Relaxed structures from a DFT study of N2H4 adsorbed on Ru(10-15)

They can include metastable forms and reference structures, such as a clean host or a free molecule. Learned potentials proposed many of the starting structures, and made any amorphous part.

A slab (H4N2Ru80), relaxed in rev-vdW-DF2 with the first 40 atoms held:
86
Lattice="12.5651 0 0 -1.1695 10.7792 0 0 0 22.5" pbc="T T F"
Ru 6.883 0.747 6
Ru 6.591 3.442 6
Ru 6.299 6.136 6
Ru 6.006 8.831 6
Ru 0.308 0.034 6.134
Ru 0.016 2.728 6.134
Ru -0.276 5.423 6.134
Ru -0.569 8.118 6.134
Ru 4.544 1.856 6.804
Ru 4.252 4.551 6.804
Ru 3.96 7.246 6.804
Ru 3.667 9.941 6.804
Ru 10.535 1.143 6.937
Ru 10.242 3.838 6.937
Ru 9.95 6.533 6.937
Ru 9.657 9.227 6.937
Ru 2.498 0.271 7.607
Ru 2.205 2.966 7.607
Ru 1.913 5.661 7.607
Ru 1.621 8.355 7.607
Ru 8.196 2.252 7.741
Ru 7.903 4.947 7.741
Ru 7.611 7.642 7.741
Ru 7.318 10.337 7.741
Ru 0.159 1.381 8.411
Ru -0.134 4.075 8.411
Ru -0.426 6.77 8.411
Ru -0.718 9.465 8.411
Ru 6.149 0.667 8.544
Ru 5.857 3.362 8.544
Ru 5.564 6.057 8.544
Ru 5.272 8.752 8.544
Ru 10.385 2.49 9.214
Ru 10.092 5.185 9.214
Ru 9.8 7.88 9.214
Ru 9.508 10.574 9.214
Ru 3.81 1.777 9.348
Ru 3.518 4.471 9.348
Ru 3.225 7.166 9.348
Ru 2.933 9.861 9.348
Ru 8.347 0.903 10.006
Ru 8.051 3.599 10.009
Ru 7.76 6.3 10.007
Ru 7.471 8.991 10.008
Ru 1.767 0.193 10.116
Ru 1.476 2.884 10.112
Ru 1.182 5.582 10.112
Ru 0.891 8.273 10.116
Ru 6.003 2.015 10.794
Ru 5.708 4.71 10.796
Ru 5.418 7.405 10.794
Ru 5.125 10.1 10.797
Ru 11.977 1.302 10.938
Ru 11.682 3.996 10.934
Ru 11.39 6.682 10.946
Ru 11.09 9.382 10.933
Ru 3.928 0.425 11.647
Ru 3.634 3.12 11.648
Ru 3.053 8.514 11.645
Ru 9.63 2.406 11.722
Ru 9.337 5.108 11.705
Ru 3.34 5.816 11.65
Ru 9.043 7.798 11.74
Ru 8.752 10.495 11.74
Ru 1.576 1.535 12.332
Ru 1.295 4.227 12.322
Ru 0.987 6.919 12.332
Ru 0.705 9.615 12.323
Ru 7.554 0.824 12.472
Ru 7.26 3.517 12.478
Ru 6.968 6.208 12.472
Ru 6.676 8.905 12.472
Ru 11.892 2.666 13.112
Ru 11.61 5.332 13.124
Ru 11.305 8.066 13.09
Ru 11.017 10.719 13.085
Ru 5.327 1.941 13.23
Ru 5.034 4.638 13.231
Ru 4.738 7.332 13.229
Ru 4.448 10.026 13.232
H 9.526 4.475 14.365
N 10.46 4.54 14.825
N 10.929 3.163 15.013
H 10.148 2.545 15.276
H 10.356 5.029 15.724
H 11.637 3.164 15.755

A slab (H4N2Ru80), relaxed in rev-vdW-DF2 with the first 40 atoms held:
86
Lattice="12.5651 0 0 -1.1695 10.7792 0 0 0 22.5" pbc="T T F"
Ru 6.883 0.747 6
Ru 6.591 3.442 6
Ru 6.299 6.136 6
Ru 6.006 8.831 6
Ru 0.308 0.034 6.134
Ru 0.016 2.728 6.134
Ru -0.276 5.423 6.134
Ru -0.569 8.118 6.134
Ru 4.544 1.856 6.804
Ru 4.252 4.551 6.804
Ru 3.96 7.246 6.804
Ru 3.667 9.941 6.804
Ru 10.535 1.143 6.937
Ru 10.242 3.838 6.937
Ru 9.95 6.533 6.937
Ru 9.657 9.227 6.937
Ru 2.498 0.271 7.607
Ru 2.205 2.966 7.607
Ru 1.913 5.661 7.607
Ru 1.621 8.355 7.607
Ru 8.196 2.252 7.741
Ru 7.903 4.947 7.741
Ru 7.611 7.642 7.741
Ru 7.318 10.337 7.741
Ru 0.159 1.381 8.411
Ru -0.134 4.075 8.411
Ru -0.426 6.77 8.411
Ru -0.718 9.465 8.411
Ru 6.149 0.667 8.544
Ru 5.857 3.362 8.544
Ru 5.564 6.057 8.544
Ru 5.272 8.752 8.544
Ru 10.385 2.49 9.214
Ru 10.092 5.185 9.214
Ru 9.8 7.88 9.214
Ru 9.508 10.574 9.214
Ru 3.81 1.777 9.348
Ru 3.518 4.471 9.348
Ru 3.225 7.166 9.348
Ru 2.933 9.861 9.348
Ru 8.35 0.906 10.009
Ru 8.055 3.601 10.011
Ru 7.759 6.295 10.012
Ru 7.471 8.991 10.011
Ru 1.766 0.191 10.114
Ru 1.475 2.884 10.112
Ru 1.181 5.581 10.111
Ru 0.89 8.279 10.109
Ru 6 2.015 10.793
Ru 5.704 4.703 10.791
Ru 5.406 7.408 10.798
Ru 5.122 10.097 10.794
Ru 11.964 1.298 10.937
Ru 11.675 3.993 10.935
Ru 11.373 6.687 10.932
Ru 11.088 9.385 10.936
Ru 3.347 5.816 11.617
Ru 3.917 0.425 11.65
Ru 9.631 2.406 11.743
Ru 3.633 3.126 11.653
Ru 9.327 5.101 11.745
Ru 9.034 7.797 11.746
Ru 3.048 8.498 11.656
Ru 8.757 10.497 11.742
Ru 1.577 1.536 12.325
Ru 1.283 4.232 12.321
Ru 0.973 6.924 12.316
Ru 0.7 9.617 12.324
Ru 7.548 0.818 12.468
Ru 7.243 3.517 12.475
Ru 6.959 6.205 12.469
Ru 6.661 8.898 12.474
Ru 11.892 2.657 13.083
Ru 11.6 5.349 13.083
Ru 11.302 8.04 13.081
Ru 11.014 10.739 13.082
Ru 5.326 1.916 13.231
Ru 4.442 10.046 13.23
Ru 5.036 4.623 13.273
Ru 4.75 7.341 13.283
H 2.584 6.486 14.427
N 3.5 6.526 14.923
N 3.927 5.136 15.11
H 3.115 4.532 15.31
H 3.362 6.997 15.828
H 4.577 5.106 15.902

A slab (H4N2Ru80), relaxed in rev-vdW-DF2 with the first 40 atoms held:
86
Lattice="12.5651 0 0 -1.1695 10.7792 0 0 0 22.5" pbc="T T F"
Ru 6.883 0.747 6
Ru 6.591 3.442 6
Ru 6.299 6.136 6
Ru 6.006 8.831 6
Ru 0.308 0.034 6.134
Ru 0.016 2.728 6.134
Ru -0.276 5.423 6.134
Ru -0.569 8.118 6.134
Ru 4.544 1.856 6.804
Ru 4.252 4.551 6.804
Ru 3.96 7.246 6.804
Ru 3.667 9.941 6.804
Ru 10.535 1.143 6.937
Ru 10.242 3.838 6.937
Ru 9.95 6.533 6.937
Ru 9.657 9.227 6.937
Ru 2.498 0.271 7.607
Ru 2.205 2.966 7.607
Ru 1.913 5.661 7.607
Ru 1.621 8.355 7.607
Ru 8.196 2.252 7.741
Ru 7.903 4.947 7.741
Ru 7.611 7.642 7.741
Ru 7.318 10.337 7.741
Ru 0.159 1.381 8.411
Ru -0.134 4.075 8.411
Ru -0.426 6.77 8.411
Ru -0.718 9.465 8.411
Ru 6.149 0.667 8.544
Ru 5.857 3.362 8.544
Ru 5.564 6.057 8.544
Ru 5.272 8.752 8.544
Ru 10.385 2.49 9.214
Ru 10.092 5.185 9.214
Ru 9.8 7.88 9.214
Ru 9.508 10.574 9.214
Ru 3.81 1.777 9.348
Ru 3.518 4.471 9.348
Ru 3.225 7.166 9.348
Ru 2.933 9.861 9.348
Ru 8.35 0.906 10.007
Ru 8.054 3.599 10.012
Ru 7.757 6.295 10.01
Ru 7.469 8.992 10.012
Ru 1.767 0.191 10.113
Ru 1.473 2.885 10.112
Ru 1.181 5.58 10.111
Ru 0.89 8.277 10.113
Ru 5.998 2.016 10.793
Ru 5.715 4.707 10.782
Ru 5.422 7.408 10.776
Ru 5.123 10.098 10.793
Ru 11.966 1.299 10.934
Ru 11.677 3.993 10.934
Ru 11.38 6.688 10.934
Ru 11.091 9.384 10.933
Ru 3.633 3.118 11.643
Ru 3.337 5.818 11.625
Ru 3.05 8.506 11.644
Ru 3.922 0.427 11.655
Ru 9.623 2.411 11.748
Ru 9.327 5.105 11.749
Ru 9.036 7.796 11.748
Ru 8.748 10.49 11.746
Ru 1.574 1.532 12.326
Ru 1.289 4.232 12.324
Ru 0.994 6.921 12.323
Ru 0.697 9.618 12.326
Ru 7.552 0.82 12.468
Ru 7.255 3.512 12.472
Ru 6.981 6.214 12.456
Ru 6.663 8.898 12.474
Ru 11.886 2.655 13.079
Ru 11.596 5.348 13.081
Ru 11.301 8.042 13.08
Ru 11.005 10.737 13.079
Ru 5.326 1.918 13.229
Ru 4.441 10.046 13.228
Ru 4.981 4.616 13.251
Ru 4.703 7.335 13.255
N 5.303 5.319 15.322
H 6.323 5.456 15.326
N 4.685 6.646 15.355
H 3.683 6.51 15.538
H 5.031 4.752 16.137
H 5.085 7.232 16.101

A slab (H4N2Ru80), relaxed in rev-vdW-DF2 with the first 40 atoms held:
86
Lattice="12.5651 0 0 -1.1695 10.7792 0 0 0 22.5" pbc="T T F"
Ru 6.883 0.747 6
Ru 6.591 3.442 6
Ru 6.299 6.136 6
Ru 6.006 8.831 6
Ru 0.308 0.034 6.134
Ru 0.016 2.728 6.134
Ru -0.276 5.423 6.134
Ru -0.569 8.118 6.134
Ru 4.544 1.856 6.804
Ru 4.252 4.551 6.804
Ru 3.96 7.246 6.804
Ru 3.667 9.941 6.804
Ru 10.535 1.143 6.937
Ru 10.242 3.838 6.937
Ru 9.95 6.533 6.937
Ru 9.657 9.227 6.937
Ru 2.498 0.271 7.607
Ru 2.205 2.966 7.607
Ru 1.913 5.661 7.607
Ru 1.621 8.355 7.607
Ru 8.196 2.252 7.741
Ru 7.903 4.947 7.741
Ru 7.611 7.642 7.741
Ru 7.318 10.337 7.741
Ru 0.159 1.381 8.411
Ru -0.134 4.075 8.411
Ru -0.426 6.77 8.411
Ru -0.718 9.465 8.411
Ru 6.149 0.667 8.544
Ru 5.857 3.362 8.544
Ru 5.564 6.057 8.544
Ru 5.272 8.752 8.544
Ru 10.385 2.49 9.214
Ru 10.092 5.185 9.214
Ru 9.8 7.88 9.214
Ru 9.508 10.574 9.214
Ru 3.81 1.777 9.348
Ru 3.518 4.471 9.348
Ru 3.225 7.166 9.348
Ru 2.933 9.861 9.348
Ru 8.348 0.907 10.007
Ru 8.053 3.597 10.008
Ru 7.76 6.3 10.007
Ru 7.471 8.99 10.008
Ru 1.77 0.192 10.112
Ru 1.475 2.888 10.115
Ru 1.183 5.582 10.113
Ru 0.89 8.274 10.114
Ru 6.002 2.016 10.795
Ru 5.708 4.711 10.795
Ru 5.417 7.404 10.794
Ru 5.123 10.099 10.796
Ru 11.97 1.293 10.934
Ru 11.679 4.006 10.936
Ru 11.389 6.678 10.943
Ru 11.089 9.389 10.932
Ru 3.929 0.426 11.648
Ru 3.635 3.12 11.645
Ru 3.342 5.815 11.65
Ru 3.05 8.512 11.646
Ru 9.629 2.407 11.738
Ru 9.337 5.103 11.717
Ru 9.047 7.797 11.739
Ru 8.75 10.492 11.745
Ru 1.582 1.537 12.322
Ru 1.28 4.23 12.329
Ru 0.991 6.923 12.331
Ru 0.706 9.617 12.321
Ru 7.553 0.822 12.471
Ru 7.259 3.518 12.472
Ru 6.968 6.207 12.472
Ru 6.674 8.906 12.47
Ru 11.891 2.635 13.078
Ru 11.604 5.343 13.129
Ru 11.312 8.065 13.077
Ru 11.017 10.735 13.086
Ru 5.325 1.94 13.231
Ru 5.034 4.636 13.23
Ru 4.739 7.332 13.229
Ru 4.446 10.026 13.231
H 9.555 5.627 14.742
H 9.66 3.382 14.792
N 10.473 5.205 14.953
N 10.188 3.889 15.524
H 11.095 3.404 15.602
H 10.881 5.766 15.71
